Relaxed structures: Pbam Bi2Al4O9(100) on I-42d CuAlS2(101)

2 cells of Bi2Al4O9(100) on 3 of CuAlS2(101), with [011] along [1-3-1]; the film is strained by +3.1% and −2.3% in the plane and +0.2% along its normal. The learned potential PET-MAD placed the film on the substrate, for up to three pairs of terminations. DFT then relaxed up to 6 Å on each side of the interface, with the rest of the substrate held and the rest of the film rigid, and the same atoms of each slab alone.

The interface (64 Al, 20 Bi, 24 Cu, 90 O and 48 S atoms), relaxed in r2SCAN+rVV10:
246
Lattice="7.9158 5.8518 0 -7.9158 5.8518 0 0 0 53.76" pbc="T T F"
S 1.328 1.626 6.985
S -1.311 7.478 6.985
S 3.966 7.478 6.985
S -3.97 5.178 7.917
S 1.307 5.178 7.917
S 6.584 5.178 7.917
Al -3.052 3.203 8.143
Al 2.225 3.203 8.143
Al -0.414 9.055 8.143
Al 0.011 0.973 8.623
Al -2.628 6.825 8.623
Al 2.65 6.825 8.623
S -1.227 2.791 9.326
S -3.866 8.643 9.326
S 1.412 8.643 9.326
Cu -5.121 4.574 9.786
Cu 0.156 4.574 9.786
Cu 5.434 4.574 9.786
S -6.626 6.269 10.44
S -1.349 6.269 10.44
S 3.929 6.269 10.44
Cu -2.68 2.208 10.989
Cu 2.597 2.208 10.989
Cu -0.042 8.059 10.989
S -3.945 4.004 11.666
S 1.332 4.004 11.666
S -1.307 9.855 11.666
Al -2.639 5.755 12.213
Al 2.639 5.755 12.213
Al 0 11.607 12.213
S -1.285 1.663 12.802
S -3.923 7.515 12.802
S 1.354 7.515 12.802
Al 0 3.424 13.391
Al -2.639 9.276 13.391
Al 2.639 9.276 13.391
S -6.597 5.169 13.949
S -1.319 5.169 13.949
S 3.958 5.169 13.949
Cu -5.277 6.945 14.569
Cu 0 6.945 14.569
Cu 5.277 6.945 14.569
S 1.285 2.853 15.158
S -1.354 8.705 15.158
S 3.923 8.705 15.158
Cu -2.639 4.614 15.746
Cu 2.639 4.614 15.746
Cu 0 10.466 15.746
S -3.958 6.39 16.366
S 1.319 6.39 16.366
S 6.597 6.39 16.366
Al 0 2.283 16.924
Al -2.639 8.134 16.924
Al 2.639 8.134 16.924
S -1.285 4.043 17.513
S 3.993 4.043 17.513
S 1.354 9.895 17.513
Al -5.277 5.803 18.101
Al 0 5.803 18.101
Al 5.277 5.803 18.101
S 1.319 1.696 18.659
S -1.319 7.548 18.659
S 3.958 7.548 18.659
Cu -2.639 3.472 19.279
Cu 2.639 3.472 19.279
Cu 0 9.324 19.279
S -3.955 5.254 19.845
S 1.287 5.218 19.872
S 6.569 5.237 19.869
Cu 0.007 1.141 20.481
Cu -2.631 7.016 20.503
Cu 2.65 6.963 20.465
S -1.323 2.918 21.045
S 1.373 8.791 21.021
S 3.94 2.93 21.109
Al -5.218 4.661 21.62
Al 5.263 4.667 21.617
Al 0.047 4.601 21.671
S -6.446 6.474 22.166
S -1.167 6.455 22.178
S 3.975 6.417 22.254
Al -2.678 2.401 22.779
Al 0.184 8.174 22.838
Al 2.674 2.401 22.936
S -1.218 9.919 23.3
S -3.955 4.139 23.387
Cu -0.217 0.212 23.474
S 1.222 4.032 23.497
Cu -2.941 6.222 23.467
Cu 2.218 6.03 23.62
S -1.566 1.584 24.512
Cu -2.212 8.48 24.624
S 1.345 7.791 24.666
S -4.177 7.589 24.799
Cu -0.79 2.407 26.223
Cu -0.107 7.911 26.214
Bi 5.17 5.283 26.345
Bi -2.577 5.224 26.414
O 6.89 5.269 27.554
O -0.939 5.263 27.711
O 4.754 6.746 27.825
O -0.887 8.161 27.833
O -3.162 3.818 27.878
O 4.71 3.811 27.868
O -3.184 6.651 27.864
O -0.723 2.377 28.023
Al -3.831 8.157 28.496
Al 4.101 8.196 28.544
Al -1.431 9.665 28.723
Al -1.432 6.715 28.831
Al 6.517 6.709 28.781
Al -1.394 3.824 28.879
O 2.508 2.308 29.108
O 2.503 8.179 29.089
O -2.494 8.149 29.822
O -2.5 2.334 29.852
O -2.1 5.259 29.946
O 5.829 5.257 29.858
O 0.015 9.609 29.889
O 0.023 0.878 29.963
O 0.022 3.771 30.041
O 0.014 6.771 29.967
Al 1.068 2.326 30.079
Al 1.079 8.189 30.076
Bi 3.633 5.247 30.181
Bi -4.293 5.261 30.192
Bi -0.332 11.075 31.42
Bi -0.322 5.29 31.489
Al -2.907 2.329 31.613
Al -2.898 8.175 31.592
O 1.66 2.328 31.74
O 4.019 3.8 31.739
O -6.1 5.247 31.655
O 1.828 5.265 31.66
O 4.009 6.705 31.748
O 1.647 8.19 31.738
O -3.91 3.8 31.754
O -3.908 6.707 31.756
O -1.595 2.33 32.748
Al -5.555 6.788 32.745
Al 2.361 6.788 32.745
O -1.595 8.182 32.748
Al 2.371 3.721 32.752
Al 2.371 9.573 32.752
O 0.724 0.868 33.729
O 0.74 3.792 33.749
O 0.724 6.72 33.729
O 0.74 9.644 33.749
O 3.077 2.322 33.796
O -4.999 5.244 33.832
O 2.917 5.244 33.832
O 3.077 8.174 33.796
Al -0.298 2.336 33.902
Al -0.298 8.188 33.902
Bi -2.868 5.273 34.052
Bi 5.048 5.273 34.052
Bi -6.825 5.272 35.303
Bi 1.09 5.272 35.303
O -1.041 5.245 35.52
O 6.875 5.245 35.52
Al -4.256 8.19 35.455
Al 3.66 8.19 35.455
O -0.881 2.323 35.562
O -3.218 3.793 35.607
O 4.697 3.793 35.607
O -3.234 6.722 35.623
O 4.681 6.722 35.623
O -0.881 8.174 35.562
O 2.36 2.333 36.607
Al -1.588 3.723 36.602
Al -1.598 6.787 36.61
Al 6.318 6.787 36.61
O 2.36 8.185 36.607
Al -1.588 9.575 36.602
O 0.032 0.862 37.607
O -2.314 2.336 37.645
O 0.046 3.796 37.59
O 0.032 6.714 37.607
O -2.314 8.188 37.645
O 0.046 9.647 37.59
O -2.144 5.266 37.695
O 5.771 5.266 37.695
Al 1.063 2.324 37.76
Al 1.063 8.176 37.76
Bi -4.275 5.242 37.904
Bi 3.641 5.242 37.904
Bi -0.318 5.239 39.166
Bi -0.318 11.091 39.166
Al -2.893 2.324 39.306
Al -2.893 8.176 39.306
O 1.643 2.336 39.421
O -6.103 5.265 39.376
O 1.813 5.265 39.376
O 1.643 8.188 39.421
O -3.91 3.795 39.477
O 4.006 3.795 39.477
O -3.923 6.713 39.464
O 3.993 6.713 39.464
O -1.595 2.33 40.46
Al 2.371 3.721 40.464
Al -5.555 6.788 40.457
Al 2.361 6.788 40.457
O -1.595 8.182 40.46
Al 2.371 9.573 40.464
O 0.708 0.853 41.447
O 0.711 3.805 41.45
O 0.708 6.705 41.447
O 0.711 9.657 41.45
O 3.076 2.325 41.47
O -5.011 5.254 41.544
O 2.905 5.254 41.544
O 3.076 8.177 41.47
Al -0.287 2.329 41.605
Al -0.287 8.181 41.605
Bi -2.866 5.258 41.777
Bi 5.05 5.258 41.777
Bi -6.841 5.257 43.011
Bi 1.075 5.257 43.011
Al -4.291 8.181 43.144
Al 3.625 8.181 43.144
O -3.249 3.769 43.261
O 4.667 3.769 43.261
O -3.249 6.742 43.264
O 4.667 6.742 43.264
O -0.662 2.329 43.367
O -1.122 5.256 43.378
O 6.794 5.256 43.378
O -0.662 8.181 43.367
O 2.197 2.328 44.114
O 2.197 8.18 44.114
Al -1.859 3.772 44.449
Al -1.858 9.624 44.449
Al -1.857 6.739 44.452
Al 6.058 6.739 44.452
Al 0.61 2.329 44.685
Al 0.61 8.18 44.685
O -2.296 2.33 45.346
O -2.296 8.182 45.346
O 0.083 0.842 45.437
O 0.086 3.819 45.432
O 0.083 6.694 45.437
O 0.086 9.671 45.432
O -2.21 5.255 45.605
O 5.706 5.255 45.605
Bi -0.521 5.253 46.772
Bi -0.521 11.105 46.772

The strained slab of Pbam Bi2Al4O9(100) alone (40 Al, 20 Bi and 90 O atoms), relaxed in r2SCAN+rVV10:
150
Lattice="7.9158 5.8518 0 -7.9158 5.8518 0 0 0 33.6" pbc="T T F"
Bi -2.654 5.254 6.635
Bi 5.261 5.254 6.635
O -0.961 5.255 7.783
O 6.955 5.255 7.782
O -0.878 2.326 8.047
O -3.24 3.814 7.971
O 4.675 3.815 7.971
O -3.249 6.691 7.969
O 4.668 6.69 7.969
O -0.879 8.178 8.047
Al -3.785 8.179 8.714
Al 4.131 8.179 8.714
Al -1.32 3.767 8.943
Al -1.319 6.74 8.948
Al 6.597 6.74 8.947
Al -1.32 9.619 8.944
O 2.547 2.334 9.296
O 2.547 8.186 9.296
O -2.512 2.324 10.031
O -2.051 5.253 10.023
O 5.864 5.253 10.023
O -2.513 8.176 10.031
O 0.073 0.891 10.14
O 0.071 3.764 10.137
O 0.073 6.743 10.139
O 0.071 9.615 10.137
Al 1.117 2.329 10.264
Al 1.118 8.18 10.264
Bi -4.244 5.25 10.395
Bi 3.671 5.25 10.395
Bi -0.307 5.251 11.621
Bi -0.308 11.103 11.62
Al -2.887 2.325 11.798
Al -2.887 8.177 11.798
O 1.677 2.329 11.932
O -6.076 5.252 11.851
O 1.84 5.252 11.851
O 1.677 8.181 11.932
O -3.876 3.804 11.957
O 4.039 3.804 11.957
O -3.88 6.7 11.956
O 4.035 6.699 11.956
O -1.579 2.326 12.943
Al 2.387 3.717 12.947
Al -5.539 6.784 12.94
Al 2.377 6.784 12.94
O -1.579 8.178 12.943
Al 2.387 9.569 12.947
O 0.74 0.864 13.925
O 0.756 3.788 13.944
O 0.74 6.716 13.925
O 0.756 9.64 13.944
O 3.093 2.318 13.991
O -4.983 5.24 14.027
O 2.933 5.24 14.027
O 3.093 8.17 13.991
Al -0.282 2.332 14.097
Al -0.282 8.184 14.097
Bi -2.852 5.269 14.247
Bi 5.064 5.269 14.247
Bi -6.809 5.268 15.499
Bi 1.106 5.268 15.499
O -1.025 5.241 15.715
O 6.891 5.241 15.715
Al -4.24 8.186 15.651
Al 3.676 8.186 15.651
O -0.865 2.319 15.757
O -3.203 3.789 15.802
O 4.713 3.789 15.802
O -3.218 6.718 15.819
O 4.697 6.718 15.819
O -0.865 8.17 15.757
O 2.376 2.329 16.802
Al -1.572 3.719 16.797
Al -1.582 6.783 16.806
Al 6.334 6.783 16.806
O 2.376 8.181 16.802
Al -1.572 9.571 16.797
O 0.048 0.858 17.802
O -2.298 2.332 17.841
O 0.062 3.792 17.786
O 0.048 6.71 17.802
O -2.298 8.184 17.841
O 0.062 9.643 17.786
O -2.128 5.262 17.89
O 5.787 5.262 17.89
Al 1.079 2.32 17.956
Al 1.079 8.172 17.956
Bi -4.259 5.238 18.099
Bi 3.657 5.238 18.099
Bi -0.302 5.235 19.361
Bi -0.302 11.087 19.361
Al -2.877 2.32 19.502
Al -2.877 8.172 19.502
O 1.659 2.332 19.616
O -6.087 5.261 19.571
O 1.829 5.261 19.571
O 1.659 8.184 19.616
O -3.894 3.791 19.672
O 4.022 3.791 19.672
O -3.907 6.709 19.66
O 4.009 6.709 19.66
O -1.579 2.326 20.655
Al 2.387 3.717 20.66
Al -5.539 6.784 20.652
Al 2.377 6.784 20.652
O -1.579 8.178 20.655
Al 2.387 9.569 20.66
O 0.724 0.849 21.642
O 0.727 3.801 21.645
O 0.724 6.701 21.642
O 0.727 9.653 21.645
O 3.092 2.321 21.666
O -4.995 5.25 21.74
O 2.921 5.25 21.74
O 3.092 8.173 21.666
Al -0.271 2.325 21.8
Al -0.271 8.177 21.8
Bi -2.85 5.254 21.973
Bi 5.066 5.254 21.973
Bi -6.825 5.253 23.206
Bi 1.09 5.253 23.206
Al -4.275 8.178 23.34
Al 3.64 8.178 23.34
O -3.233 3.765 23.456
O 4.683 3.765 23.456
O -3.233 6.738 23.46
O 4.683 6.738 23.46
O -0.646 2.325 23.563
O -1.106 5.252 23.573
O 6.81 5.252 23.573
O -0.646 8.177 23.563
O 2.213 2.324 24.309
O 2.213 8.176 24.309
Al -1.843 3.768 24.644
Al -1.842 6.736 24.647
Al 6.074 6.735 24.647
Al -1.843 9.62 24.644
Al 0.626 2.325 24.881
Al 0.626 8.176 24.881
O -2.28 2.326 25.541
O -2.28 8.178 25.541
O 0.099 0.838 25.632
O 0.102 3.815 25.627
O 0.099 6.69 25.632
O 0.102 9.667 25.627
O -2.194 5.251 25.8
O 5.722 5.251 25.8
Bi -0.505 5.249 26.967
Bi -0.506 11.101 26.967

The interface (64 Al, 20 Bi, 24 Cu, 90 O and 48 S atoms), relaxed in r2SCAN+rVV10:
246
Lattice="7.9158 5.8518 0 -7.9158 5.8518 0 0 0 53.76" pbc="T T F"
S -1.652 3.98 6.689
S 3.625 3.98 6.689
S 0.986 9.832 6.689
Cu -0.097 2.683 7.298
Cu -2.736 8.535 7.298
Cu 2.542 8.535 7.298
Cu -5.603 5.254 7.927
Cu -0.326 5.254 7.927
Cu 4.951 5.254 7.927
S 1.429 1.525 8.228
S -1.209 7.377 8.228
S 4.068 7.377 8.228
Al -2.554 3.387 8.631
Al 2.724 3.387 8.631
Al 0.085 9.239 8.631
S -3.888 5.112 9.345
S 1.389 5.112 9.345
S 6.666 5.112 9.345
Al -0.009 1.062 9.926
Al -2.648 6.914 9.926
Al 2.629 6.914 9.926
S -1.331 2.801 10.484
S -3.969 8.653 10.484
S 1.308 8.653 10.484
Cu -5.279 4.571 11.088
Cu -0.001 4.571 11.088
Cu 5.276 4.571 11.088
S -6.631 6.326 11.683
S -1.354 6.326 11.683
S 3.923 6.326 11.683
Cu -2.639 2.234 12.271
Cu 2.639 2.234 12.271
Cu 0 8.086 12.271
S -3.958 4.01 12.891
S 1.319 4.01 12.891
S -1.319 9.862 12.891
Al -2.639 5.755 13.449
Al 2.639 5.755 13.449
Al 0 11.607 13.449
S -1.285 1.663 14.038
S -3.923 7.515 14.038
S 1.354 7.515 14.038
Al 0 3.424 14.627
Al -2.639 9.276 14.627
Al 2.639 9.276 14.627
S -6.597 5.169 15.184
S -1.319 5.169 15.184
S 3.958 5.169 15.184
Cu -5.277 6.945 15.804
Cu 0 6.945 15.804
Cu 5.277 6.945 15.804
S 1.285 2.853 16.393
S -1.354 8.705 16.393
S 3.923 8.705 16.393
Cu -2.639 4.614 16.982
Cu 2.639 4.614 16.982
Cu 0 10.466 16.982
S -3.958 6.39 17.602
S 1.319 6.39 17.602
S 6.597 6.39 17.602
Al 0 2.283 18.159
Al -2.639 8.134 18.159
Al 2.639 8.134 18.159
S -1.285 4.043 18.748
S 3.993 4.043 18.748
S 1.354 9.895 18.748
Al -5.265 5.797 19.346
Al 0.018 5.793 19.349
Al 5.291 5.796 19.345
S 1.335 1.7 19.893
S -1.299 7.549 19.887
S 3.966 7.539 19.899
Cu -2.634 3.469 20.551
Cu 2.644 3.482 20.558
Cu 0.011 9.325 20.568
S -3.981 5.243 21.112
S 1.291 5.249 21.133
S 6.573 5.25 21.12
Cu 0.082 1.106 21.735
Cu -2.55 6.95 21.723
Cu 2.759 6.94 21.779
S -1.246 2.899 22.277
S -3.838 8.786 22.252
S 1.435 8.764 22.258
Al -5.209 4.713 22.969
Al 0.015 4.704 22.953
Al 5.319 4.744 22.965
Al -0.384 8.35 23.442
Al -3.052 2.506 23.507
Al 2.304 2.538 23.494
S -6.553 6.408 23.548
S -1.343 6.376 23.571
S 3.951 6.37 23.647
S 1.317 4.081 24.64
S -1.279 9.934 24.607
S -3.969 4.07 24.662
Bi 0.252 1.388 26.733
Bi 0.486 7.256 26.719
O -5.888 7.244 27.787
O 2.136 7.239 27.916
O -0.192 5.818 28.003
O -0.205 2.846 28.112
O -5.74 4.31 28.131
O 2.173 4.326 28.131
O 7.715 5.79 28.121
O -0.167 8.666 28.056
Al -0.742 4.361 28.8
Al -0.74 10.132 28.815
Al 1.72 2.866 28.983
Al -6.199 5.765 28.989
Al 1.736 5.749 29.063
Al 1.727 8.738 29.06
O 5.591 4.258 29.389
O -2.325 4.374 29.383
O 0.999 1.397 30.085
O 0.53 4.391 30.117
O 1.001 7.24 30.126
O 0.539 10.122 30.126
O 3.104 2.877 30.199
O -4.811 5.763 30.2
O 3.133 5.751 30.24
O 3.129 8.739 30.236
Al -3.756 4.333 30.348
Al 4.16 4.302 30.352
Bi -1.193 1.398 30.477
Bi -1.195 7.246 30.487
Bi -5.185 7.246 31.685
Bi 2.747 7.248 31.715
Al 0.161 4.336 31.883
O -3.034 7.246 31.933
O 4.894 7.247 31.942
Al 0.16 10.162 31.887
O -0.825 2.85 32.033
O -3.193 4.321 32.017
O 4.722 4.314 32.02
O 7.086 5.794 32.035
O -0.836 5.807 32.061
O -0.833 8.688 32.057
Al -2.482 2.929 33.035
O 1.467 4.32 33.031
Al -2.492 5.715 33.028
Al 5.423 5.715 33.028
Al -2.482 8.781 33.035
O 1.467 10.172 33.031
O 3.802 2.859 34.031
O -4.129 5.782 34.012
O 3.787 5.782 34.012
O 3.802 8.71 34.031
O -1.776 4.328 34.078
O -1.937 7.258 34.115
O 5.979 7.258 34.115
O -1.776 10.18 34.078
Al -5.151 4.314 34.184
Al 2.765 4.314 34.184
Bi 0.195 1.377 34.334
Bi 0.195 7.229 34.334
Bi -3.763 7.231 35.586
Bi 4.153 7.231 35.586
Al -1.193 4.313 35.738
Al -1.193 10.164 35.738
O -5.734 4.328 35.844
O 2.182 4.328 35.844
O -5.894 7.258 35.803
O 2.022 7.258 35.803
O -0.156 2.857 35.889
O -0.172 5.781 35.906
O 7.744 5.781 35.906
O -0.156 8.709 35.889
Al 1.474 2.927 36.885
O -2.493 4.317 36.889
O 5.423 4.317 36.889
Al -6.451 5.715 36.893
Al 1.464 5.715 36.893
Al 1.474 8.779 36.885
O 3.109 2.855 37.873
O 0.749 4.314 37.928
O -4.822 5.788 37.889
O 3.094 5.788 37.889
O 3.109 8.707 37.873
O 0.749 10.166 37.928
O 0.918 1.385 37.977
Al -3.79 4.327 38.043
Al 4.125 4.327 38.043
O 0.918 7.237 37.977
Bi -1.212 1.409 38.186
Bi -1.212 7.261 38.186
Bi -5.171 7.263 39.448
Bi 2.744 7.263 39.448
Al 0.169 4.327 39.589
Al 0.169 10.178 39.589
O -3.21 4.314 39.704
O 4.705 4.314 39.704
O -0.86 5.789 39.747
O 7.055 5.789 39.747
O -3.04 7.238 39.658
O 4.876 7.238 39.658
O -0.848 2.855 39.76
O -0.848 8.707 39.76
Al -2.482 2.929 40.747
O 1.467 4.32 40.743
Al -2.492 5.715 40.74
Al 5.423 5.715 40.74
Al -2.482 8.781 40.747
O 1.467 10.172 40.743
O 3.773 2.846 41.732
O -4.145 5.797 41.73
O 3.771 5.797 41.73
O 3.773 8.697 41.732
O -1.777 4.325 41.753
O -1.948 7.249 41.827
O 5.968 7.249 41.827
O -1.777 10.177 41.753
Al -5.14 4.321 41.887
Al 2.776 4.321 41.887
Bi 0.196 1.393 42.06
Bi 0.196 7.244 42.06
Bi -3.779 7.246 43.294
Bi 4.137 7.246 43.294
Al -1.229 4.321 43.427
Al -1.229 10.173 43.427
O -0.186 2.881 43.544
O -0.186 5.76 43.547
O 7.73 5.76 43.547
O -0.186 8.733 43.544
O -5.516 4.322 43.65
O 2.4 4.322 43.65
O -5.975 7.247 43.66
O 1.941 7.247 43.66
O -2.657 4.322 44.396
O 5.259 4.322 44.396
Al 1.204 2.878 44.732
Al -6.711 5.763 44.734
Al 1.205 5.763 44.734
Al 1.204 8.73 44.732
Al -4.244 4.322 44.968
Al 3.672 4.322 44.968
O 0.767 4.32 45.629
O 0.767 10.172 45.629
O 3.149 2.832 45.715
O -4.771 5.809 45.719
O 3.145 5.809 45.719
O 3.149 8.683 45.715
O 0.853 1.395 45.888
O 0.853 7.247 45.888
Bi -5.375 7.25 47.054
Bi 2.541 7.249 47.054
